Relaxed structures: Pm-3m HoRh(110) on P6/mmm YB2(10-11)

2 cells of HoRh(110) on 2 of YB2(10-11), with [001] along [1-210]; the film is strained by +0.6% and −2.3% in the plane and +1.1% along its normal. The learned potential PET-MAD placed the film on the substrate, for up to three pairs of terminations. DFT then relaxed up to 6 Å on each side of the interface, with the rest of the substrate held and the rest of the film rigid, and the same atoms of each slab alone.

The interface (24 B, 10 Ho, 10 Rh and 12 Y atoms), relaxed in r2SCAN+rVV10:
56
Lattice="3.2958 0 0 0 9.6013 0 0 0 38.4" pbc="T T F"
Y 1.648 1.038 7.261
B 0.003 3.168 7.301
Y 0.001 5.839 7.261
B 1.65 7.969 7.301
B 1.649 3.718 7.767
B 0.001 8.519 7.767
B 0 0.155 9.308
B 1.648 4.955 9.308
Y 0 2.795 9.746
Y 1.648 7.595 9.746
B 1.647 0.694 10.033
B 3.295 5.494 10.033
B 1.649 1.82 11.614
B 0.001 6.621 11.614
Y 1.648 4.51 11.986
Y 0 9.311 11.986
B 0 2.393 12.369
B 1.648 7.193 12.369
B 0 3.524 13.899
B 1.648 8.325 13.899
Y 1.648 1.407 14.281
Y 0 6.207 14.281
B 1.647 4.091 14.657
B 0.001 8.891 14.657
B 0.004 0.413 16.189
B 1.644 5.214 16.189
Y 0.016 3.113 16.548
Y 1.631 7.913 16.548
B 1.667 0.974 16.957
B 3.276 5.774 16.957
B 1.696 2.097 18.433
B 3.247 6.897 18.433
Y 1.684 4.766 18.929
Y 3.259 9.567 18.928
B 0.108 2.614 19.102
B 1.539 7.415 19.102
Ho 1.997 1.945 21.239
Ho 2.946 6.746 21.239
Rh 0.438 4.161 21.334
Rh 1.208 8.962 21.334
Ho 2.358 4.294 23.71
Ho 2.582 9.095 23.711
Rh 0.742 1.898 23.759
Rh 0.902 6.699 23.759
Ho 2.47 1.873 26.111
Rh 0.822 4.274 26.111
Ho 2.47 6.674 26.111
Rh 0.822 9.074 26.111
Ho 2.472 4.27 28.542
Ho 2.472 9.071 28.542
Rh 0.823 1.869 28.631
Rh 0.823 6.67 28.631
Rh 0.824 4.264 30.793
Rh 0.824 9.064 30.793
Ho 2.471 1.871 31.046
Ho 2.471 6.671 31.046

The strained slab of Pm-3m HoRh(110) alone (10 Ho and 10 Rh atoms), relaxed in r2SCAN+rVV10:
20
Lattice="3.2958 0 0 0 9.6013 0 0 0 23.04" pbc="T T F"
Ho 2.467 1.878 6.681
Ho 2.467 6.678 6.681
Rh 0.819 4.275 6.925
Rh 0.819 9.076 6.925
Rh 0.819 1.878 9.073
Ho 2.467 4.278 9.125
Rh 0.819 6.679 9.073
Ho 2.467 9.079 9.125
Ho 2.467 1.878 11.518
Rh 0.819 4.279 11.518
Ho 2.467 6.679 11.518
Rh 0.819 9.079 11.518
Rh 0.819 1.874 14.038
Ho 2.469 4.275 13.95
Rh 0.819 6.675 14.038
Ho 2.469 9.076 13.95
Rh 0.821 4.269 16.201
Rh 0.821 9.069 16.201
Ho 2.468 1.876 16.453
Ho 2.468 6.676 16.453
